Relaxed structures from a DFT study of the etch step (*NH)2(*O)SiF + CH3F(g) → (*NH)(*O)SiF2 + *NH(CH3) (CH3F breaking the Si-N back bond; NH in place of two of the site's O neighbours) on α-cristobalite SiO2(101) with 4.9 single silanols per nm²

They can include metastable forms and reference structures, such as a clean host or a free molecule. Learned potentials proposed many of the starting structures, and made any amorphous part.

A slab (CF2H20N2O61Si32), relaxed in r2SCAN+rVV10 with the first 40 atoms held:
118
Lattice="12.8567 0 0 -2.0524 12.6918 0 0 0 25" pbc="T T F"
H 7.08 2.814 6
H 3.353 5.987 6
H -0.375 9.16 6
H 8.755 12.333 6
H 1.73 0.184 6.474
H 10.859 3.357 6.474
H 7.132 6.53 6.474
H 3.405 9.703 6.474
O 5.86 1.102 7.332
O 2.133 4.275 7.332
O 11.262 7.448 7.332
O 7.535 10.621 7.332
Si 6.589 2.542 7.355
Si 2.862 5.715 7.355
Si -0.866 8.888 7.355
Si 8.264 12.061 7.355
Si 2.254 0.294 7.843
O 9.266 0.518 7.774
Si 11.383 3.467 7.843
O 5.539 3.691 7.774
Si 7.656 6.64 7.843
O 1.812 6.864 7.774
Si 3.929 9.813 7.843
O 10.942 10.037 7.774
O 0 2.816 7.898
O 9.129 5.989 7.898
O 5.402 9.162 7.898
O 1.675 12.335 7.898
Si 5.232 0.017 8.345
O 2.383 1.84 8.29
Si 1.505 3.19 8.345
O 11.512 5.013 8.29
Si 10.634 6.363 8.345
O 7.785 8.186 8.29
Si 6.907 9.536 8.345
O 4.058 11.358 8.29
O 7.806 2.577 8.414
O 4.078 5.75 8.414
O 0.351 8.923 8.414
O 9.48 12.096 8.414
Si 10.77 11.237 8.848
Si 9.103 1.716 8.854
O 10.408 2.67 8.863
Si 5.377 4.892 8.851
O 6.679 5.848 8.863
Si 1.647 8.058 8.854
O 2.95 9.019 8.868
O -0.773 12.181 8.867
O 1.599 3.906 9.786
O 10.715 7.051 9.798
O 6.901 10.165 9.839
O 5.243 0.581 9.866
O 5.214 4.298 10.348
O 1.461 7.424 10.329
O 10.466 10.688 10.334
O 8.909 1.158 10.364
O 9.171 5.441 11.126
O 0.446 2.074 11.168
Si 1.018 3.579 11.243
Si 10.049 6.794 11.232
O 5.624 8.422 11.318
Si 6.344 9.87 11.322
Si 4.627 0.365 11.352
O 1.835 11.623 11.433
O 3.595 1.593 11.606
O -0.142 4.637 11.616
O 9.079 8.015 11.612
O 11.106 0.816 11.767
Si 9.629 1.47 11.785
O -0.319 10.116 11.776
Si 11.098 10.819 11.815
O 5.308 11.019 11.779
Si 5.761 4.464 11.863
Si 1.959 7.581 11.863
O 9.749 3.065 12.026
O 7.254 3.851 12.038
O 3.464 7.024 12.043
Si 12.617 1.08 12.242
Si 8.784 4.338 12.243
O -1.525 12.359 12.25
O 5.847 6.009 12.296
O 1.976 9.124 12.288
O 2.19 3.702 12.353
O 11.209 6.692 12.354
Si 4.996 7.382 12.399
O 7.544 9.972 12.4
Si 1.134 10.493 12.371
N 5.822 0.419 12.597
H 6.416 1.241 12.566
Si 3.429 2.737 12.741
Si -0.357 5.794 12.73
O 4.788 3.611 12.838
O 0.957 6.726 12.81
Si 8.845 9.099 12.786
O 10.118 10.091 12.878
N 8.786 0.795 13.112
Si 4.609 11.704 13.052
H 7.159 12.605 13.373
F 3.475 10.707 13.563
O -0.186 1.781 13.719
O 8.996 4.975 13.729
O 5.09 8.001 13.891
O 0.877 11.029 13.886
H 7.875 2.403 14.146
H 9.907 4.948 14.06
H 0.664 1.694 14.172
O 3.009 2.078 14.171
O -0.759 5.098 14.15
O 8.499 8.366 14.193
C 8.613 1.62 14.324
H -0.408 4.214 14.306
H 8.835 7.475 14.33
H 5.967 8.141 14.264
H 3.504 1.302 14.448
F 5.482 11.655 14.375
H 1.618 10.899 14.482
H 9.54 2.101 14.654
H 8.243 0.996 15.134
